Relaxed structures: P21/m ZrTe3(001) on F-43m GaSb(100)

3 cells of ZrTe3(001) on 4 of GaSb(100), with [100] along [001]; the film is strained by +3.3% and +2.6% in the plane and −1.0% along its normal. The learned potential PET-MAD placed the film on the substrate, for up to three pairs of terminations. DFT then relaxed up to 6 Å on each side of the interface, with the rest of the substrate held and the rest of the film rigid, and the same atoms of each slab alone.

The interface (32 Ga, 32 Sb, 36 Te and 12 Zr atoms), relaxed in r2SCAN+rVV10:
112
Lattice="4.3202 4.3202 0 -8.6404 8.6404 0 0 0 56" pbc="T T F"
Ga -4.312 4.32 7.151
Ga -8.632 8.64 7.151
Sb -1.821 4.32 7.267
Sb 1.836 4.323 7.271
Sb -6.141 8.64 7.267
Sb -2.484 8.643 7.271
Ga -2.161 2.16 8.877
Ga 2.159 2.159 8.874
Ga -6.481 6.48 8.877
Ga -2.162 6.48 8.874
Sb 0 2.151 10.448
Sb -4.32 6.472 10.448
Sb -0.001 6.491 10.448
Sb -4.321 10.811 10.448
Ga 0 0 11.967
Ga -4.32 4.32 11.967
Ga 0 4.32 11.967
Ga -4.32 8.64 11.967
Sb -2.16 4.32 13.494
Sb 2.16 4.32 13.494
Sb -6.48 8.64 13.494
Sb -2.16 8.64 13.494
Ga -2.16 2.16 15.022
Ga 2.16 2.16 15.022
Ga -6.48 6.48 15.022
Ga -2.16 6.48 15.022
Sb 0 2.16 16.549
Sb -4.32 6.48 16.549
Sb 0 6.48 16.549
Sb -4.32 10.8 16.549
Ga 0 0 18.077
Ga -4.32 4.32 18.077
Ga 0 4.32 18.077
Ga -4.32 8.64 18.077
Sb -2.16 4.32 19.604
Sb 2.16 4.32 19.604
Sb -6.48 8.64 19.604
Sb -2.16 8.64 19.604
Ga -2.16 2.16 21.131
Ga 2.16 2.16 21.131
Ga -6.48 6.48 21.131
Ga -2.16 6.48 21.131
Sb 0 2.16 22.659
Sb -4.32 6.48 22.659
Sb 0 6.48 22.659
Sb -4.32 10.8 22.659
Ga 0 0 24.186
Ga -4.32 4.32 24.186
Ga 0 4.32 24.186
Ga -4.32 8.64 24.186
Sb -2.152 4.336 25.736
Sb 2.142 4.339 25.671
Sb -6.459 8.636 25.666
Sb -2.17 8.622 25.725
Ga 2.142 2.169 27.183
Ga -6.459 6.5 27.234
Ga -2.159 6.485 27.347
Ga 2.151 6.463 27.265
Sb 0.033 1.755 28.744
Sb -4.333 11.191 28.709
Sb -4.372 6.269 28.882
Sb 0.039 6.691 28.892
Ga 0.165 4.192 29.726
Ga -4.594 8.772 29.671
Te 2.383 5.592 32.212
Te -2.408 6.482 32.209
Te -5.471 9.204 32.249
Te -0.49 8.469 32.317
Te -3.354 11.315 32.276
Te 0.227 3.535 32.373
Zr 2.832 3.141 33.847
Zr -0.03 6.054 33.949
Zr -2.936 8.884 33.917
Te 0.654 0.961 34.994
Te -2.235 3.86 35.019
Te -5.096 6.714 35.008
Te 1.408 4.559 36.059
Te -1.503 7.466 36.098
Te -4.401 10.337 36.051
Zr -0.783 2.41 37.151
Zr -3.663 5.29 37.151
Zr -6.543 8.17 37.151
Te 1.646 1.961 38.806
Te -1.234 4.841 38.806
Te -4.114 7.722 38.806
Te 4.029 4.343 38.9
Te 1.149 7.223 38.9
Te -1.731 10.103 38.9
Te 1.315 4.545 42.177
Te -1.565 7.425 42.177
Te -4.445 10.305 42.177
Te -0.587 2.575 42.287
Te -3.467 5.455 42.287
Te -6.347 8.335 42.287
Zr 1.835 2.14 43.937
Zr -1.045 5.02 43.937
Zr -3.925 7.9 43.937
Te 3.979 4.295 45.004
Te 1.099 7.175 45.004
Te -1.781 10.056 45.004
Te 0.394 3.585 46.093
Te -2.486 6.465 46.093
Te -5.367 9.345 46.093
Zr 2.537 5.73 47.162
Zr -0.343 8.61 47.162
Zr -3.223 11.49 47.162
Te 0.639 0.953 48.823
Te -2.241 3.833 48.823
Te -5.121 6.713 48.823
Te 3.026 3.336 48.888
Te 0.146 6.217 48.888
Te -2.734 9.097 48.888

The strained slab of P21/m ZrTe3(001) alone (36 Te and 12 Zr atoms), relaxed in r2SCAN+rVV10:
48
Lattice="4.3202 4.3202 0 -8.6404 8.6404 0 0 0 30.24" pbc="T T F"
Te 0.415 3.61 6.792
Te 2.348 5.548 6.807
Te -2.466 6.488 6.794
Te -0.533 8.428 6.81
Te -5.344 9.373 6.787
Te -3.411 11.311 6.812
Zr 2.818 3.136 8.495
Zr -0.061 6.016 8.495
Zr -2.943 8.896 8.494
Te 0.658 0.978 9.562
Te -2.222 3.858 9.561
Te -5.102 6.738 9.561
Te 1.382 4.581 10.653
Te -1.499 7.461 10.652
Te -4.38 10.342 10.653
Zr -0.785 2.413 11.716
Zr -3.665 5.293 11.716
Zr -6.545 8.174 11.716
Te 1.644 1.965 13.371
Te -1.236 4.845 13.371
Te -4.116 7.725 13.371
Te 4.027 4.346 13.466
Te 1.146 7.226 13.466
Te -1.734 10.107 13.466
Te 1.313 4.548 16.743
Te -1.567 7.428 16.743
Te -4.447 10.308 16.743
Te -0.589 2.578 16.852
Te -3.47 5.458 16.852
Te -6.35 8.338 16.852
Zr 1.833 2.143 18.502
Zr -1.048 5.023 18.502
Zr -3.928 7.903 18.502
Te 3.977 4.299 19.569
Te 1.097 7.179 19.569
Te -1.783 10.059 19.569
Te 0.391 3.588 20.659
Te -2.489 6.468 20.659
Te -5.369 9.348 20.659
Zr 2.535 5.733 21.727
Zr -0.345 8.613 21.727
Zr -3.225 11.493 21.727
Te 0.636 0.956 23.389
Te -2.244 3.836 23.389
Te -5.124 6.716 23.389
Te 3.024 3.34 23.453
Te 0.143 6.22 23.453
Te -2.737 9.1 23.453

The interface (32 Ga, 32 Sb, 36 Te and 12 Zr atoms), relaxed in r2SCAN+rVV10:
112
Lattice="4.3202 4.3202 0 -8.6404 8.6404 0 0 0 57.6" pbc="T T F"
Sb 2.071 4.321 7.283
Sb -2.249 8.641 7.283
Ga 2.164 2.728 9.268
Ga 2.168 5.904 9.271
Ga -2.156 7.048 9.268
Ga -2.153 10.225 9.271
Sb 0.003 2.159 10.691
Sb -4.317 6.479 10.691
Sb 0.004 6.491 10.688
Sb -4.316 10.811 10.688
Ga -4.298 4.324 12.243
Ga -0.023 4.326 12.232
Ga -8.618 8.645 12.243
Ga -4.343 8.646 12.232
Sb -2.16 4.32 13.772
Sb 2.16 4.32 13.772
Sb -6.48 8.64 13.772
Sb -2.16 8.64 13.772
Ga -2.16 2.16 15.299
Ga 2.16 2.16 15.299
Ga -6.48 6.48 15.299
Ga -2.16 6.48 15.299
Sb 0 2.16 16.827
Sb -4.32 6.48 16.827
Sb 0 6.48 16.827
Sb -4.32 10.8 16.827
Ga 0 0 18.354
Ga -4.32 4.32 18.354
Ga 0 4.32 18.354
Ga -4.32 8.64 18.354
Sb -2.16 4.32 19.882
Sb 2.16 4.32 19.882
Sb -6.48 8.64 19.882
Sb -2.16 8.64 19.882
Ga -2.16 2.16 21.409
Ga 2.16 2.16 21.409
Ga -6.48 6.48 21.409
Ga -2.16 6.48 21.409
Sb 0 2.16 22.936
Sb -4.32 6.48 22.936
Sb 0 6.48 22.936
Sb -4.32 10.8 22.936
Ga 0 0 24.464
Ga -4.32 4.32 24.464
Ga 0 4.32 24.464
Ga -4.32 8.64 24.464
Sb -2.16 4.32 25.991
Sb 2.16 4.32 25.991
Sb -6.48 8.64 25.991
Sb -2.16 8.64 25.991
Ga -6.321 10.813 27.438
Ga -2.344 6.485 27.547
Ga 2.09 6.498 27.5
Ga -2.136 10.759 27.585
Sb 0.116 2.236 28.835
Sb -0.125 6.475 28.957
Sb -4.32 10.624 29.148
Sb -4.425 6.514 29.32
Ga 0.544 4.381 30.399
Ga -4.142 4.182 30.627
Sb -8.072 8.697 30.601
Ga -5.258 8.619 30.888
Sb -1.722 3.666 31.468
Ga 2.52 5.237 31.544
Te -0.152 7.68 33.468
Te -2.833 10.653 33.486
Te 0.658 2.417 33.72
Te -2.204 5.443 33.722
Te -4.974 8.406 33.656
Te 2.797 4.593 34.026
Zr -4.782 5.82 35.202
Zr -1.829 2.896 35.318
Zr -7.497 8.656 35.294
Te 0.278 5.059 36.43
Te -2.568 7.923 36.356
Te -5.43 10.766 36.446
Te -3.335 4.343 37.396
Te -6.135 7.183 37.449
Te -0.396 1.454 37.458
Zr 1.742 3.594 38.547
Zr -1.138 6.474 38.547
Zr -4.019 9.354 38.547
Te 1.293 6.023 40.202
Te -1.587 8.903 40.202
Te -4.467 11.783 40.202
Te -0.645 4.085 40.297
Te -3.526 6.965 40.297
Te -6.406 9.846 40.297
Te -0.444 1.372 43.574
Te -3.324 4.252 43.574
Te -6.204 7.132 43.574
Te 1.907 3.79 43.683
Te -0.974 6.67 43.683
Te -3.854 9.55 43.683
Zr 1.472 6.212 45.333
Zr -1.409 9.092 45.333
Zr -4.289 11.972 45.333
Te -0.693 4.036 46.4
Te -3.573 6.916 46.4
Te -6.453 9.796 46.4
Te 2.917 4.77 47.49
Te 0.037 7.651 47.49
Te -2.844 10.531 47.49
Zr 0.741 2.594 48.558
Zr -2.139 5.474 48.558
Zr -5.019 8.354 48.558
Te 0.285 5.016 50.219
Te -2.596 7.896 50.219
Te -5.476 10.776 50.219
Te -1.652 3.083 50.284
Te -4.532 5.963 50.284
Te -7.412 8.843 50.284
